Relaxed structures: amorphous SiO2/HfO2 with an oxide layer of 75% Sc and 25% W

Each slab has the added oxide between SiO2 below and HfO2 above. Learned potentials melted, quenched and relaxed it. DFT then relaxed only its middle, for up to 12 steps.

A slab (Hf24O111Sc6Si24W2), relaxed in r2SCAN:
167
Lattice="10.5 0 0 0 10.5 0 0 0 29" pbc="T T F"
O 1.223 1.496 5.32
O 0.797 4.043 5.313
O 8.543 4.627 5.289
O 10.306 6.548 5.311
O 3.434 2.932 5.605
O 5.775 4.204 5.55
O 0.224 9.252 5.649
Si 10.056 5 5.794
Si 1.808 2.898 5.929
Si 1.114 0.074 6.102
Si 7.151 4.893 6.113
O 6.842 6.506 6.145
O 2.092 7.518 6.141
Si 0.482 7.724 6.193
O 2.669 10.062 6.155
Si 4.738 3.371 6.507
O 4.549 8.046 6.451
Si 3.081 8.616 6.789
Si 5.918 7.465 7.082
O 5.706 2.26 7.278
O 10.038 4.964 7.425
O 0.391 0.531 7.47
O 1.788 3.089 7.567
O 7.397 4.171 7.56
O 6.677 8.809 7.564
O 8.363 1.619 7.655
O 4.088 4.281 7.704
O 0.072 7.45 7.769
Si 7.131 2.637 8.044
Si 9.507 0.617 8.277
Si 2.647 4.184 8.439
O 1.87 5.605 8.429
Si 0.286 5.98 8.449
O 5.611 6.534 8.375
O 2.691 8.867 8.354
O 8.942 9.605 8.382
Si 7.537 9.067 8.91
O 4.061 0.38 9.284
O 7.745 7.568 9.544
O 6.927 2.57 9.648
Si 2.915 9.772 9.641
O 9.959 1.168 9.747
Si 6.48 6.535 9.779
O 10.236 6.062 9.942
O 6.563 9.965 9.898
O 2.949 3.797 9.962
O 6.806 5.071 10.342
O 1.455 10.053 10.254
O 9.046 3.839 10.475
Si 5.116 10.455 10.494
Si 0.601 0.819 10.831
Si 7.465 3.633 10.759
O 3.846 9.195 10.93
O 5.693 7.241 10.988
O 1.782 1.873 11.143
Si 9.939 5.007 11.121
Si 2.165 3.414 11.3
O 0.806 4.253 11.515
O 5.091 1.018 11.646
O 2.084 6.495 12.043
O 10.367 0.617 12.246
O 7.338 3.179 12.284
O 9.276 5.753 12.373
Si 5.899 7.627 12.541
O 2.994 3.845 12.629
O 6.059 9.239 12.747
Hf 2.937 8.277 12.811
O 1.136 9.06 13.106
O 7.301 7.149 13.242
O 4.578 7.102 13.253
W 2.216 5.4 13.491
Sc 5.084 0.643 13.562
Si 0.313 10.332 13.607
Si 8.512 6.126 13.768
O 5.233 2.764 13.941
O 3.571 9.744 14.036
O 0.719 4.904 14.117
Sc 7.572 9.339 14.149
O 6.987 0.83 14.191
Hf 7.253 2.889 14.271
O 2.416 7.029 14.441
O 9.431 10.042 14.383
O 7.943 4.829 14.522
O 9.33 7.138 14.733
O 1.082 0.689 14.787
O 3.426 4.74 15.062
O 3.811 1.397 15.355
W 4.311 3.181 15.591
O 6.577 8.925 15.733
Hf 2.707 10.213 15.845
O 8.619 2.455 15.866
Sc 9.701 0.762 16.14
O 5.983 3.612 16.131
Sc 3.186 6.696 16.313
Hf 10.231 7.428 16.529
O 1.005 9.205 16.547
O 3.835 8.653 16.609
O 1.345 6.441 16.801
O 8.739 9.637 16.966
Si 7.163 9.356 17.168
O 3.71 3.047 17.286
Sc 8.188 4.06 17.315
O 9.286 5.862 17.369
O 6.219 0.068 17.836
O 2.963 0.257 17.925
O 3.856 5.732 17.89
O 0.067 0.9 17.958
O 6.705 5.388 18.041
O 6.799 8.224 18.273
Sc 5.218 4.092 18.421
O 7.038 2.853 18.467
Hf 4.522 9.258 18.496
Hf 0.977 9.501 18.583
O 10.303 7.875 18.673
O 9.639 3.745 18.84
O 2.589 8.34 18.98
Hf 10.095 5.808 19.248
Hf 6.553 1.329 19.54
Hf 6.58 6.651 19.542
Hf 3.079 1.615 19.595
Hf 10.251 1.978 19.621
Hf 3.221 6.524 19.629
O 4.808 2.594 19.705
O 1.567 2.789 19.692
O 4.862 7.822 19.797
O 4.778 0.102 20.037
O 8.434 0.751 20.005
O 1.445 5.622 20.039
O 1.356 0.232 20.135
O 4.981 5.357 20.113
O 8.351 5.816 20.15
O 3.146 1.476 21.735
O 6.651 1.477 21.736
O 10.139 1.48 21.741
O 3.155 6.731 21.741
O 6.65 6.729 21.744
O 10.149 6.732 21.749
O 3.15 4.203 21.926
O 6.649 4.202 21.935
O 10.147 4.206 21.939
O 6.649 9.449 21.937
O 3.146 9.451 21.934
O 10.145 9.451 21.941
Hf 1.395 0.068 22.224
Hf 4.898 0.065 22.218
Hf 8.395 0.069 22.225
Hf 1.4 5.322 22.225
Hf 4.9 5.32 22.223
Hf 8.397 5.321 22.231
Hf 3.148 2.733 23.317
Hf 6.646 2.729 23.322
Hf 10.146 2.733 23.325
Hf 3.148 7.982 23.328
Hf 6.647 7.981 23.331
Hf 10.147 7.985 23.335
O 1.395 1.441 23.692
O 4.898 1.437 23.687
O 8.393 1.438 23.698
O 1.401 3.882 23.747
O 4.894 3.879 23.748
O 1.406 6.69 23.7
O 4.898 6.687 23.701
O 8.396 6.689 23.707
O 8.395 3.88 23.755
O 1.397 9.133 23.755
O 4.897 9.131 23.751
O 8.395 9.132 23.759

A slab (Hf24O111Sc6Si24W2), relaxed in r2SCAN:
167
Lattice="10.5 0 0 0 10.5 0 0 0 29" pbc="T T F"
O 4.267 8.167 5.13
O 5.078 5.465 5.183
O 4.216 2.88 5.258
O 3.462 0.288 5.373
O 9.48 2.924 5.57
O 6.843 3.628 5.622
O 1.594 2.156 5.652
Si 5.203 6.975 5.809
O 1.657 8.867 5.769
Si 3.172 1.799 5.929
Si 5.261 3.991 5.883
O 6.788 7.422 5.911
Si 3.259 9.254 5.88
O 10.28 0.239 6.005
O 8.656 5.58 6.093
O 9.494 8.159 6.141
Si 0.085 1.847 6.201
Si 8.335 3.964 6.197
Si 0.212 9.227 6.492
Si 8.275 7.118 6.573
O 4.516 6.729 7.249
O 3.427 1.845 7.54
O 4.916 3.97 7.495
O 3.715 9.208 7.45
O 0.013 2.103 7.803
O 8.313 3.641 7.777
O 0.502 9.185 8.111
O 8.092 7.309 8.193
Si 3.869 7.798 8.248
Si 4.4 2.756 8.469
Si 9.313 2.744 8.671
O 2.362 7.375 8.676
O 5.733 1.923 8.864
O 0.15 6.607 9.084
Si 0.982 8.011 9.159
O 3.342 3.417 9.487
O 10.241 3.75 9.538
O 4.812 8.216 9.471
O 8.307 1.88 9.618
Si 8.174 6.94 9.809
Si 0.014 5.251 10.014
Si 6.752 1.784 10.128
O 6.647 6.559 10.287
O 9.011 5.684 10.547
O 8.641 8.25 10.608
O 1.141 8.608 10.686
O 6.55 0.34 10.783
O 1.472 5.019 10.805
Si 5.433 7.5 10.755
Si 2.652 3.818 10.901
O 6.318 2.874 11.264
O 4.223 6.718 11.462
O 2.029 2.539 11.641
O 4.007 4.227 11.709
O 4.063 0.164 11.824
O 5.995 8.624 11.802
Si 5.623 10.24 11.976
Si 5.393 3.69 12.32
Si 1.235 8.512 12.313
Sc 8.469 8.369 12.51
Sc 2.603 1.074 12.712
O 6.338 4.956 12.737
O 9.021 10.213 12.848
O 0.045 7.577 12.905
O 2.692 8.163 12.914
Si 3.662 6.84 12.99
O 1.086 10.059 12.991
O 6.149 0.135 13.437
O 2.712 5.683 13.544
Si 10.225 0.255 13.704
O 0.283 1.798 13.653
O 4.936 2.884 13.669
Si 6.393 6.053 13.914
O 5.028 6.929 13.884
O 7.633 7.11 13.932
Sc 0.812 5.872 14.112
O 9.732 4.252 14.228
Si 0.279 3.062 14.695
O 3.006 1.221 14.788
Sc 5.511 1.25 14.866
O 1.692 3.759 14.878
O 9.899 0.026 15.285
O 7.606 1.746 15.311
O 6.728 5.219 15.294
Sc 3.675 3.962 15.409
O 7.593 9.327 15.732
Hf 8.287 3.977 15.822
O 0.817 6.673 15.787
O 4.158 5.649 16.045
O 10.071 2.666 16.095
O 1.988 9.449 16.14
O 4.691 10.107 16.115
Sc 7.603 7.214 16.234
W 8.283 0.35 16.279
O 5.06 2.66 16.303
W 2.946 0.327 16.381
O 8.931 5.62 16.569
O 1.735 1.386 17.42
O 6.07 7.447 17.519
O 8.97 7.866 17.538
O 6.819 0.503 17.553
Hf 0.138 6.327 17.577
O 8.343 3.356 17.724
O 9.271 0.652 17.854
O 3.429 3.97 17.852
Hf 4.418 6.127 17.873
O 3.974 0.74 18.04
O 3.701 8.074 18.017
Hf 10.403 2.472 18.202
Hf 5.246 9.379 18.234
Hf 5.025 2.72 18.32
O 0.432 4.4 18.331
O 2.142 6.173 18.277
O 5.953 4.63 18.552
O 0.261 7.426 19.289
O 1.524 9.717 19.273
O 6.902 9.283 19.393
Hf 7.876 0.643 19.499
Hf 7.666 4.094 19.496
Hf 2.311 4.333 19.455
Hf 2.294 7.918 19.517
Hf 8.653 7.934 19.471
Hf 2.522 0.825 19.557
O 6.548 2.257 19.598
O 1.299 2.464 19.694
O 8.632 5.887 19.818
O 9.121 2.451 19.929
O 3.823 2.638 19.993
O 3.755 5.961 19.997
O 4.054 9.57 20.002
O 9.286 9.715 20.086
O 2.66 0.783 21.635
O 7.91 0.78 21.635
O 2.66 4.281 21.637
O 7.907 4.282 21.637
O 2.66 7.782 21.634
O 7.91 7.778 21.634
O 5.188 0.782 21.836
O 10.44 0.779 21.835
O 5.188 4.285 21.835
O 10.438 4.276 21.836
O 5.189 7.782 21.833
O 10.438 7.779 21.832
Hf 4.077 2.533 22.119
Hf 9.327 2.527 22.121
Hf 4.076 6.034 22.12
Hf 9.327 6.028 22.119
Hf 4.077 9.531 22.12
Hf 9.328 9.53 22.119
Hf 1.416 0.777 23.222
Hf 6.663 0.78 23.222
Hf 1.414 4.276 23.222
Hf 6.662 4.282 23.223
Hf 1.413 7.778 23.221
Hf 6.665 7.78 23.221
O 0.27 2.527 23.647
O 2.711 2.529 23.593
O 5.517 2.534 23.648
O 7.958 2.529 23.591
O 0.271 6.028 23.644
O 2.711 6.032 23.593
O 5.52 6.034 23.646
O 7.962 6.033 23.594
O 0.27 9.528 23.646
O 2.711 9.529 23.593
O 5.519 9.53 23.646
O 7.96 9.533 23.591

A slab (Hf24O111Sc6Si24W2), relaxed in r2SCAN:
167
Lattice="10.5 0 0 0 10.5 0 0 0 29" pbc="T T F"
O 6.141 0.869 5.108
O 4.824 8.987 5.229
O 6.362 3.542 5.335
O 5.346 5.989 5.286
O 8.602 1.873 5.395
O 3.577 0.885 5.728
Si 7.016 2.098 5.735
Si 4.957 0.007 5.836
O 0.947 1.643 5.869
O 10.083 3.88 5.858
O 9.335 6.486 5.919
Si 5.143 7.518 5.896
O 1.465 5.712 5.962
Si 9.977 2.309 6.204
Si 5.979 4.816 6.264
Si 10.425 5.354 6.414
O 6.708 7.78 6.376
Si 2.174 0.802 6.549
O 1.809 9.721 6.521
Si 7.979 6.825 6.794
O 3.753 7.246 6.759
O 7.331 5.355 6.984
Si 2.366 6.455 7.113
O 6.782 2.084 7.347
O 5.356 10.391 7.434
O 5.014 4.557 7.545
O 1.222 7.476 7.658
O 9.706 1.882 7.75
Si 1.21 9.049 7.868
O 10.347 5.186 8.03
O 2.41 1.189 8.145
O 8.545 7.534 8.114
O 10.334 9.829 8.143
Si 6.513 0.741 8.205
O 2.702 5.34 8.24
O 7.905 10.429 8.223
Si 9.359 0.531 8.584
Si 4.13 4.897 8.861
O 1.999 9.428 9.229
Si 2.369 0.492 9.621
O 5.912 1.313 9.611
Si 10.309 5.115 9.61
O 4.168 3.48 9.688
Si 8.482 7.291 9.698
O 4.924 5.949 9.81
O 8.783 5.657 10.042
O 9.302 1.009 10.109
O 10.193 3.585 10.14
O 7.018 7.562 10.235
O 9.729 8.117 10.309
O 1.289 1.43 10.479
Si 5.303 2.573 10.498
O 0.802 6.039 10.476
O 3.567 0.266 10.601
Si 10.352 2.043 10.774
Si 5.584 7.049 10.809
O 6.616 3.461 10.87
O 4.598 8.251 10.909
Si 0.326 7.411 11.331
Sc 8.309 3.996 11.501
O 1.559 8.249 11.836
O 4.595 2.206 11.912
Sc 3.283 9.241 11.874
O 9.635 2.409 12.178
O 6.019 6.553 12.357
O 9.807 6.926 12.484
O 2.863 0.387 13.244
Si 4.169 1.409 13.248
O 8.467 4.789 13.242
O 10.37 10.311 13.456
O 5.377 0.339 13.556
O 4.351 8.222 13.634
Si 9.123 6.166 13.717
Sc 9.38 1.332 13.918
W 5.856 7.422 14.036
O 7.991 7.113 14.419
O 4.019 2.441 14.466
Sc 1.386 10.339 14.552
O 7.64 0.965 14.666
O 10.416 5.944 14.707
Si 6.282 0.179 14.887
O 6.542 9.014 15.024
O 0.421 1.827 15.127
O 5.432 6.273 15.225
O 1.446 8.343 15.243
O 2.27 5.698 16.034
W 0.928 6.847 16.005
O 5.532 0.654 16.255
Sc 8.217 8.238 16.264
Sc 4.061 2.367 16.378
O 9.439 9.72 16.35
O 2.233 0.687 16.462
Si 1.194 1.995 16.516
O 2.211 3.195 16.805
O 9.686 6.832 16.896
O 0.217 1.793 17.825
O 4.417 3.962 17.791
O 1.404 7.13 17.858
O 7.455 9.282 17.897
O 7.596 4.124 18.017
O 7.424 6.698 17.994
O 7.619 1.294 18.141
Hf 2.515 5.223 18.143
O 4.212 6.469 18.145
O 4.14 9.321 18.077
Hf 9.304 0.015 18.192
O 4.153 1.384 18.217
O 0.507 4.589 18.206
Hf 5.868 0.074 18.336
O 0.727 9.692 18.334
Hf 5.897 5.293 18.433
Hf 9.173 5.367 18.378
Hf 2.543 10.478 18.5
Hf 7.652 2.672 19.594
Hf 0.54 2.883 19.618
Hf 4.127 7.886 19.594
Hf 7.547 8 19.602
Hf 0.709 8.063 19.604
Hf 4.182 2.762 19.665
O 2.459 3.831 19.66
O 9.288 9.073 19.673
O 5.887 3.882 19.905
O 9.298 3.89 19.89
O 9.413 6.593 19.947
O 5.87 9.106 19.857
O 2.288 1.338 20.004
O 5.886 1.321 20.044
O 9.454 1.365 20.021
O 2.368 6.5 20.023
O 2.465 9.053 19.988
O 5.91 6.547 20.074
O 0.635 2.457 21.712
O 4.129 2.459 21.71
O 7.637 2.456 21.709
O 0.634 7.706 21.707
O 4.129 7.708 21.707
O 7.637 7.706 21.704
O 0.64 5.178 21.902
O 4.137 5.182 21.901
O 7.639 5.18 21.896
O 0.638 10.43 21.901
O 4.137 10.434 21.901
O 7.638 10.431 21.902
Hf 5.888 1.048 22.193
Hf 9.389 1.048 22.194
Hf 2.387 1.051 22.194
Hf 2.387 6.299 22.193
Hf 5.889 6.298 22.188
Hf 9.389 6.297 22.189
Hf 0.638 3.713 23.296
Hf 4.137 3.716 23.293
Hf 7.639 3.714 23.289
Hf 0.637 8.961 23.291
Hf 4.136 8.965 23.291
Hf 7.638 8.961 23.29
O 2.386 2.423 23.666
O 5.886 2.424 23.661
O 9.388 2.421 23.664
O 2.39 4.865 23.723
O 5.89 4.864 23.716
O 9.386 4.863 23.718
O 2.385 7.673 23.662
O 5.887 7.672 23.656
O 9.387 7.67 23.659
O 2.388 10.114 23.72
O 5.887 10.112 23.719
O 9.388 10.111 23.721

A slab (Hf24O111Sc6Si24W2), relaxed in r2SCAN:
167
Lattice="10.5 0 0 0 10.5 0 0 0 29" pbc="T T F"
O 1.266 4.502 5.158
O 9.204 5.132 5.335
O 0.423 7.21 5.267
O 2.024 1.841 5.484
O 6.231 4.824 5.523
O 7.524 7.031 5.592
O 1.295 9.807 5.551
Si 0.225 5.643 5.723
O 9.134 9.117 5.706
O 6.347 9.361 5.673
O 3.734 3.728 5.867
Si 7.704 5.474 5.93
Si 2.143 3.384 5.987
Si 0.193 8.676 5.992
O 3.873 10.435 6.075
Si 2.305 0.413 6.217
Si 7.675 8.526 6.153
Si 4.957 4.532 6.552
Si 5.14 9.681 6.748
O 4.251 5.845 7.19
O 0.579 5.734 7.317
O 1.551 3.405 7.529
O 7.866 5.01 7.478
O 4.654 8.32 7.488
O 0.396 8.59 7.583
O 2.048 0.667 7.801
O 5.615 3.677 7.769
O 7.579 8.41 7.779
O 5.914 10.472 7.95
O 7.849 2.363 8.218
O 10.1 0.952 8.271
Si 7.139 3.821 8.298
Si 4.088 7.032 8.277
Si 1.022 4.642 8.441
O 2.556 7.418 8.628
Si 7.001 9.549 8.773
Si 1.189 8.236 8.931
Si 1.025 0.648 8.995
Si 8.779 1.404 9.083
O 8.108 -0.001 9.377
O 10.208 4.635 9.402
O 2.229 4.87 9.542
O 4.932 6.645 9.601
O 1.312 9.673 9.672
O 0.205 7.265 9.815
O 7.107 4.181 9.867
O 1.101 1.856 10.07
O 6.414 8.955 10.163
O 9.073 2.069 10.528
Si 10.183 5.887 10.486
O 8.675 5.924 11.059
Si 2.261 4.981 11.185
Si 4.859 6.538 11.217
Si 10.48 1.782 11.28
Si 7.474 4.839 11.273
O 0.78 5.486 11.632
O 3.387 6.063 11.61
O 0.016 0.227 11.794
O 2.548 0.836 11.846
O 6.027 5.511 11.779
Si 6.416 8.898 11.776
O 2.756 3.652 11.953
O 5.141 7.901 12.016
O 7.813 8.314 12.389
O 0.227 2.779 12.495
Si 1.443 10.296 12.474
O 7.777 3.942 12.575
O 1.879 8.791 12.651
O 6.046 10.229 12.653
W 2.607 2.235 13.196
O 4.261 1.917 13.59
O 1.54 0.627 13.946
Sc 9.401 3.499 13.926
Si 8.448 8.44 13.909
Sc 6.226 4.642 14.002
O 9.61 9.498 14.099
Si 5.893 10.151 14.284
Sc 2.767 8.301 14.36
O 8.686 6.971 14.585
O 2.036 3.087 14.705
O 5.609 6.291 14.742
O 7.142 9.092 14.726
O 2.835 6.428 14.774
O 4.671 9.18 14.796
O 6.11 0.987 15.104
O 9.86 2.098 15.19
O 4.927 3.804 15.249
O 7.821 4.403 15.164
O 10.301 4.715 15.272
Hf 0.086 0.171 15.479
O 1.435 8.997 15.654
Hf 3.915 5.406 15.993
W 8.827 5.71 16.141
Hf 5.976 7.879 16.067
Hf 0.845 3.222 16.417
Hf 5.177 2.177 16.451
O 1.154 1.307 16.826
O 7.413 6.646 16.94
O 3.557 1.479 17.016
O 2.357 4.599 17.042
O 10.102 6.768 16.965
O 4.595 6.92 17.108
O 9.819 9.786 17.088
O 6.221 9.286 17.414
Hf 0.895 8.3 17.475
O 8.993 4.619 17.675
O 5.428 4.354 17.822
O 5.801 1.633 18.283
O 9.106 1.732 18.273
O 2.108 9.656 18.321
O 0.894 3.185 18.538
Hf 2.279 1.285 18.634
O 2.042 6.986 18.553
Sc 5.581 6.462 18.915
Hf 9.366 10.391 19.012
Hf 2.168 4.79 19.105
Sc 9.253 6.609 19.135
O 10.051 8.377 19.111
Hf 5.68 10.116 19.117
O 3.355 2.963 19.33
Hf 9.225 3.344 19.304
O 4.782 8.251 19.388
Hf 5.43 3.295 19.463
Sc 2.867 8.477 19.703
O 7.498 0.046 19.8
O 3.868 0.328 19.784
O 0.534 0.661 19.801
O 7.391 3.226 19.798
O 0.267 5.42 19.77
O 4.027 5.518 19.789
O 7.419 6.168 19.751
O 5.707 4.345 21.409
O 9.204 4.348 21.407
O 2.204 4.353 21.406
O 2.199 9.599 21.406
O 5.705 9.596 21.411
O 9.195 9.599 21.41
O 2.204 1.623 21.608
O 5.705 1.62 21.615
O 9.202 1.624 21.61
O 2.202 6.876 21.592
O 5.701 6.87 21.6
O 9.199 6.873 21.596
Hf 0.451 0.509 21.895
Hf 3.952 0.509 21.902
Hf 7.453 0.506 21.903
Hf 0.451 5.758 21.884
Hf 3.95 5.756 21.89
Hf 7.451 5.754 21.89
Hf 2.204 3.095 22.992
Hf 5.706 3.091 22.997
Hf 9.206 3.094 22.994
Hf 2.2 8.339 22.985
Hf 5.702 8.337 22.99
Hf 9.2 8.338 22.988
O 0.455 1.943 23.423
O 3.953 1.943 23.428
O 7.455 1.941 23.431
O 0.453 4.384 23.357
O 3.951 4.383 23.362
O 7.456 4.382 23.364
O 0.452 7.188 23.412
O 3.949 7.187 23.416
O 7.451 7.185 23.416
O 0.447 9.628 23.36
O 3.947 9.627 23.364
O 7.45 9.626 23.37

A slab (Hf24O111Sc6Si24W2), relaxed in r2SCAN:
167
Lattice="10.5 0 0 0 10.5 0 0 0 29" pbc="T T F"
O 4.432 2.27 5.247
O 1.666 3.479 5.364
O 6.175 0.134 5.532
O 9.395 3.806 5.591
O 7.003 2.709 5.665
O 8.606 9.774 5.916
Si 5.783 1.675 5.974
Si 3.135 2.977 5.98
O 7.207 5.324 6.207
O 6.801 7.912 6.189
O 0.163 8.031 6.239
Si 0.353 3.848 6.316
Si 7.929 3.869 6.318
Si 7.053 9.508 6.359
O 0.58 0.2 6.473
O 3.737 4.37 6.545
O 2.503 6.864 6.692
Si 10.016 9.482 6.656
O 0.433 5.36 6.932
O 2.725 1.775 6.986
Si 6.63 6.561 7.094
Si 0.928 6.899 7.145
Si 3.577 5.791 7.291
O 5.041 6.431 7.383
Si 1.262 1.297 7.475
O 0.365 2.667 7.462
O 5.627 1.62 7.609
O 8.175 3.65 7.904
O 6.676 9.743 7.932
O 9.646 9.429 8.224
O 7.392 6.573 8.539
Si 6.426 0.661 8.666
O 2.892 5.455 8.723
O 0.65 7.372 8.7
O 1.536 0.612 8.904
O 7.923 1.244 8.929
Si 8.503 2.725 9.187
Si 10.091 8.421 9.408
O 10.043 2.649 9.787
O 3.24 9.461 9.945
O 5.591 0.579 10.011
Si 7.246 7.266 9.993
O 5.835 8.127 10.023
O 8.719 7.967 10.171
Si 1.801 10.189 10.197
Si 3.352 5.609 10.295
O 0.565 9.165 10.447
O 4.798 4.916 10.644
O 7.992 3.328 10.671
Si 4.4 8.572 10.699
O 3.536 7.157 10.893
O 2.191 4.857 11.096
O 7.102 6.138 11.14
Si 9.518 3.113 11.272
O 1.691 0.548 11.576
Si 5.428 0.607 11.633
Si 5.865 5.327 11.815
O 10.224 4.409 11.9
O 4.862 9.555 11.935
O 4.234 1.706 11.96
O 6.793 1.079 12.329
O 9.777 1.8 12.268
Si 1.296 4.443 12.386
O 1.55 2.877 12.769
O 6.405 4.2 12.856
O 5.152 6.339 12.916
W 0.793 1.151 13.117
Si 3.826 1.996 13.513
O 1.66 5.441 13.553
O 0.27 9.889 13.556
Sc 3.196 6.583 13.807
Hf 6.923 2.394 13.898
O 2.62 0.96 13.985
O 3.751 3.492 14.091
O 2.055 8.102 14.22
O 5.086 1.294 14.277
O 8.674 2.733 14.524
O 8.24 5.543 14.516
Sc 6.179 5.609 14.568
Si 0.678 8.737 14.698
O 0.47 1.497 14.977
O 9.882 7.793 14.986
O 4.279 5.879 15.36
O 7.209 0.881 15.456
O 6.13 3.754 15.513
W 8.821 6.477 15.882
Sc 9.042 1.457 15.982
O 7.285 7.454 15.986
Hf 2.169 0.75 16.087
Hf 4.15 4.006 16.108
O 0.005 5.485 16.067
O 0.902 9.561 16.108
Hf 5.359 0.747 16.238
O 3.681 9.951 16.325
O 3.732 2.036 16.358
O 2.159 4.099 17.023
Si 1.142 5.386 17.145
O 8.263 5.292 17.367
O 1.979 6.753 17.352
O 9.114 10.368 17.54
O 8.795 2.479 17.713
O 9.195 7.556 17.746
O 5.823 9.887 17.687
O 5.905 1.936 17.789
O 1.724 1.42 17.943
O 5.21 4.503 17.864
Sc 7.317 8.613 18.047
Sc 4.083 8.778 18.025
Sc 0.076 9.04 18.028
Hf 7.111 3.632 18.085
O 5.534 7.336 18.053
O 0.549 5.138 18.708
O 2.06 8.959 18.653
Hf 1.985 3.395 19.057
Hf 9.073 1.077 19.27
Hf 8.873 6.23 19.335
Hf 5.821 0.765 19.432
O 3.181 5.09 19.441
Hf 5.2 5.914 19.363
Hf 1.984 6.827 19.402
O 4.062 10.241 19.497
Hf 2.119 0.337 19.611
O 7.143 5 19.598
O 7.492 10.249 19.557
O 0.137 10.313 19.645
O 7.494 7.572 19.802
O 3.425 2.287 19.857
O 7.271 2.348 19.857
O 0.344 2.505 19.892
O 0.116 7.488 19.876
O 3.817 7.528 19.891
O 1.989 1.125 21.512
O 5.491 1.129 21.512
O 8.997 1.125 21.513
O 1.988 6.375 21.514
O 5.487 6.378 21.511
O 8.997 6.377 21.513
O 1.989 3.654 21.709
O 5.485 3.656 21.706
O 8.986 3.654 21.71
O 1.985 8.903 21.712
O 5.485 8.905 21.709
O 8.983 8.903 21.711
Hf 0.237 2.54 21.996
Hf 3.736 2.542 21.996
Hf 7.235 2.544 21.997
Hf 0.234 7.79 21.999
Hf 3.734 7.793 21.998
Hf 7.233 7.792 21.999
Hf 1.988 5.127 23.098
Hf 5.486 5.128 23.096
Hf 8.989 5.127 23.097
Hf 1.986 10.378 23.098
Hf 5.486 10.378 23.098
Hf 8.986 10.377 23.098
O 0.238 1.171 23.471
O 3.736 1.173 23.469
O 7.238 1.172 23.467
O 0.238 3.981 23.52
O 3.738 3.981 23.522
O 7.234 3.982 23.522
O 0.239 6.422 23.473
O 3.736 6.423 23.471
O 7.237 6.421 23.468
O 0.233 9.231 23.523
O 3.737 9.233 23.523
O 7.232 9.231 23.525
